Relaxed structures from a DFT study of the gas-phase ligand exchange TiCpCl3 + Al(CH3)3 → Ti(CH3)CpCl2 + Al(CH3)2Cl

They can include metastable forms and fragments. Learned potentials proposed many of the starting structures.

A free molecule (6 C, 2 Cl, 8 H and 1 Ti atoms, singlet), relaxed in ωB97X-D3(BJ):
17
pbc="F F F"
Ti 0.593 0.003 -0.728
C -0.176 -1.873 -1.092
H 0.392 -2.167 -1.991
H -1.251 -1.862 -1.327
H 0.028 -2.589 -0.281
C -0.937 -0.185 1.027
H -1.543 -1.081 1.151
C -1.284 0.959 0.266
H -2.182 1.08 -0.339
C -0.225 1.896 0.371
H -0.169 2.855 -0.142
C 0.781 1.328 1.187
H 1.749 1.773 1.415
C 0.345 0.04 1.589
H 0.921 -0.67 2.181
Cl 0.2 0.974 -2.685
Cl 2.756 -0.481 -0.601

The products' complex (1 Al, 8 C, 3 Cl, 14 H and 1 Ti atoms, singlet), relaxed in ωB97X-D3(BJ):
27
pbc="F F F"
Ti 0.494 0.484 0.725
C -1.138 2.151 0.933
H -1.818 2.31 0.097
C -1.331 1.24 1.997
H -2.195 0.591 2.132
C -0.173 1.261 2.814
H -0.016 0.677 3.717
C 0.735 2.194 2.251
H 1.736 2.414 2.619
C 0.14 2.741 1.088
H 0.615 3.435 0.394
Cl -1.249 -1.117 -0.096
Cl 0.319 1.078 -1.758
Cl 2.706 0.678 0.424
Al -0.356 -1.026 -2.192
C 0.865 -1.151 1.973
H 1.641 -0.919 2.716
H -0.028 -1.566 2.461
H 1.264 -1.887 1.254
C -1.79 -1.037 -3.504
H -2.574 -0.303 -3.257
H -1.414 -0.794 -4.512
H -2.27 -2.029 -3.567
C 1.213 -2.177 -2.177
H 1.793 -2.078 -3.111
H 1.895 -1.927 -1.348
H 0.937 -3.241 -2.073

The reactants' complex (1 Al, 8 C, 3 Cl, 14 H and 1 Ti atoms, singlet), relaxed in ωB97X-D3(BJ):
27
pbc="F F F"
Ti -0.209 1.456 -1.643
C -2.172 2.283 -0.715
H -3.082 2.275 -1.312
C -1.193 3.314 -0.703
H -1.227 4.231 -1.29
C -0.144 2.913 0.161
H 0.771 3.468 0.359
C -0.453 1.622 0.652
H 0.186 1.006 1.284
C -1.714 1.239 0.12
H -2.205 0.282 0.289
Cl -0.125 -0.809 -1.619
Cl 1.887 2.037 -1.939
Cl -1.145 1.838 -3.596
Al 0.734 -1.927 0.528
C 1.194 -3.603 -0.378
H 0.322 -4.079 -0.857
H 1.964 -3.46 -1.156
H 1.602 -4.335 0.343
C -0.937 -1.886 1.578
H -1.138 -0.942 2.111
H -0.88 -2.671 2.355
H -1.823 -2.129 0.966
C 2.201 -0.708 1.037
H 3.117 -1.297 1.222
H 2.459 0.015 0.245
H 2.008 -0.134 1.961

An intermediate (1 Al, 8 C, 3 Cl, 14 H and 1 Ti atoms, singlet), relaxed in ωB97X-D3(BJ):
27
pbc="F F F"
Ti 0.115 0.952 0.592
C -1.364 0.403 2.365
H -2.374 0.057 2.157
C -0.964 1.749 2.516
H -1.607 2.621 2.428
C 0.439 1.766 2.724
H 1.061 2.656 2.809
C 0.899 0.426 2.718
H 1.937 0.114 2.816
C -0.213 -0.416 2.483
H -0.193 -1.5 2.391
Cl -1.97 0.168 -0.585
Cl 2.275 1.485 0.164
Cl -0.544 2.961 -0.185
Al -0.315 -0.696 -1.831
C 0.458 0.705 -2.939
H 0.735 1.627 -2.409
H 1.369 0.328 -3.438
H -0.258 0.985 -3.731
C 0.866 -1.161 -0.163
H 1.581 -0.982 0.644
H 1.566 -1.385 -0.996
H 0.318 -2.083 0.087
C -0.867 -2.427 -2.537
H -1.589 -2.302 -3.362
H -0.01 -2.991 -2.945
H -1.349 -3.06 -1.774
